Relaxed crystal structures

Bi2SiSe5 (R-3m), relaxed in r2SCAN+rVV10:
{"group": "R-3m", "cell": {"a": 3.788, "c": 53.901}, "sites": [["Bi", "6c", 0, 0, 0.2062], ["Si", "3a", 0, 0, 0], ["Se", "3b", 0, 0, 0.5], ["Se", "6c", 0, 0, 0.3584], ["Se", "6c", 0, 0, 0.4277]]}

Bi2SiSe5 (P21/c), relaxed in r2SCAN+rVV10:
{"group": "P2_1/c", "cell": {"a": 16.158, "b": 16.492, "c": 7.08, "beta": 90.59}, "sites": [["Bi", "4e", 0.1197, 0.1869, 0.4201], ["Bi", "4e", 0.1212, 0.0621, 0.9171], ["Bi", "4e", 0.1212, 0.5621, 0.9194], ["Bi", "4e", 0.1209, 0.6883, 0.4155], ["Si", "4e", 0.4667, 0.5765, 0.5765], ["Si", "4e", 0.4928, 0.2326, 0.6033], ["Se", "4e", 0.0002, 0.5625, 0.2502], ["Se", "4e", 0.0008, 0.6869, 0.7481], ["Se", "4e", 0.216, 0.1875, 0.0883], ["Se", "4e", 0.2174, 0.5633, 0.587], ["Se", "4e", 0.2184, 0.6872, 0.0832], ["Se", "4e", 0.2197, 0.0632, 0.5867], ["Se", "4e", 0.4011, 0.6767, 0.4041], ["Se", "4e", 0.4025, 0.0448, 0.0221], ["Se", "4e", 0.4033, 0.2461, 0.3501], ["Se", "4e", 0.4542, 0.6038, 0.8922]]}

Bi2SiSe5 (P-1), relaxed in r2SCAN+rVV10:
{"group": "P-1", "cell": {"a": 10.383, "b": 11.339, "c": 8.132, "alpha": 90.94, "beta": 100.63, "gamma": 105.31}, "sites": [["Bi", "2i", 0.3128, 0.7038, 0.4577], ["Bi", "2i", 0.3442, 0.7127, 0.9629], ["Bi", "2i", 0.1098, 0.388, 0.6376], ["Bi", "2i", 0.096, 0.9151, 0.1598], ["Si", "2i", 0.293, 0.0582, 0.7068], ["Si", "2i", 0.2838, 0.331, 0.1794], ["Se", "2i", 0.0839, 0.1825, 0.1634], ["Se", "2i", 0.1092, 0.6651, 0.165], ["Se", "2i", 0.3135, 0.4447, 0.9537], ["Se", "2i", 0.3134, 0.9612, 0.947], ["Se", "2i", 0.1003, 0.1227, 0.6315], ["Se", "2i", 0.1108, 0.6405, 0.6597], ["Se", "2i", 0.3192, 0.4441, 0.4291], ["Se", "2i", 0.3147, 0.9617, 0.4684], ["Se", "2i", 0.4538, 0.2318, 0.2317], ["Se", "2i", 0.4605, 0.2417, 0.7376]]}

Bi2SiSe5 (P21/c), relaxed in r2SCAN+rVV10:
{"group": "P2_1/c", "cell": {"a": 11.745, "b": 9.027, "c": 9.176, "beta": 105.1}, "sites": [["Bi", "4e", 0.1081, 0.2088, 0.4697], ["Bi", "4e", 0.5026, 0.6674, 0.1362], ["Si", "4e", 0.2006, 0.5817, 0.4748], ["Se", "4e", 0.2158, 0.4212, 0.6738], ["Se", "4e", 0.087, 0.4492, 0.2783], ["Se", "4e", 0.3749, 0.6352, 0.4246], ["Se", "4e", 0.1249, 0.8007, 0.5147], ["Se", "4e", 0.3847, 0.4018, 0.0842]]}

Bi2SiSe5 (Cmc21), relaxed in r2SCAN+rVV10:
{"group": "Cmc2_1", "cell": {"a": 23.556, "b": 6.619, "c": 6.151}, "sites": [["Bi", "8b", 0.1768, 0.211, 0.37], ["Si", "4a", 0, 0.1447, 0.3176], ["Se", "4a", 0, 0.1758, -0.0544], ["Se", "8b", 0.0713, 0.3373, 0.4555], ["Se", "8b", 0.1785, 0.8032, 0.4206]]}

Bi2SiSe5 (P21/c), relaxed in r2SCAN+rVV10:
{"group": "P2_1/c", "cell": {"a": 32.627, "b": 8.311, "c": 6.86, "beta": 92.59}, "sites": [["Bi", "4e", 0.0927, 0.1249, 0.7809], ["Bi", "4e", 0.0928, 0.6249, 0.7807], ["Bi", "4e", 0.2135, 0.1252, 0.4888], ["Bi", "4e", 0.2137, 0.6248, 0.4894], ["Si", "4e", 0.4277, 0.142, 0.199], ["Si", "4e", 0.3816, 0.8586, 1.0623], ["Se", "4e", 0.0438, 0.1251, 0.4318], ["Se", "4e", 0.0438, 0.6245, 0.4319], ["Se", "4e", 0.1531, 0.1233, 0.1349], ["Se", "4e", 0.1532, 0.6253, 0.1352], ["Se", "4e", 0.2626, 0.1254, 0.8371], ["Se", "4e", 0.2624, 0.6222, 0.8389], ["Se", "4e", 0.4533, 0.1476, 0.5222], ["Se", "4e", 0.3566, 0.8546, 0.7372], ["Se", "4e", 0.3583, 0.1054, 0.1619], ["Se", "4e", 0.4509, 0.8953, 1.1005]]}

Bi2SiSe5 (C2/m), relaxed in r2SCAN+rVV10:
{"group": "C2/m", "cell": {"a": 15.877, "b": 7.134, "c": 8.358, "beta": 110.12}, "sites": [["Bi", "4i", 0.1713, 0, 0.0803], ["Bi", "4i", 0.5196, 0, 0.2606], ["Si", "4i", 0.1801, 0, 0.6204], ["Se", "4i", 0.0722, 0, 0.3644], ["Se", "4i", 0.3044, 0, 0.5492], ["Se", "8j", 0.1696, 0.2443, 0.7924], ["Se", "4g", 0, 0.2512, 0]]}

Bi2SiSe5 (P-1), relaxed in r2SCAN+rVV10:
{"group": "P-1", "cell": {"a": 7.459, "b": 11.361, "c": 12.256, "alpha": 69.3, "beta": 74.76, "gamma": 73.43}, "sites": [["Bi", "2i", 0.0139, 0.0283, 0.3111], ["Bi", "2i", 0.16, 0.3145, 0.0378], ["Bi", "2i", 0.1631, 0.3015, 0.6766], ["Bi", "2i", 0.346, 0.5975, 0.7364], ["Si", "2i", 0.1805, 0.2211, 0.4191], ["Si", "2i", 0.4339, 0.7421, 0.1846], ["Se", "2i", 0.0195, 0.4942, 0.833], ["Se", "2i", 0.1293, 0.8022, 0.5343], ["Se", "2i", 0.1421, 0.8634, 0.1597], ["Se", "2i", 0.1749, 0.7848, 0.8678], ["Se", "2i", 0.2044, 0.4167, 0.4108], ["Se", "2i", 0.3207, 0.0911, 0.5825], ["Se", "2i", 0.3394, 0.1516, 0.2598], ["Se", "2i", 0.3351, 0.1387, 0.8922], ["Se", "2i", 0.4675, 0.595, 0.0865], ["Se", "2i", 0.4902, 0.6244, 0.3719]]}
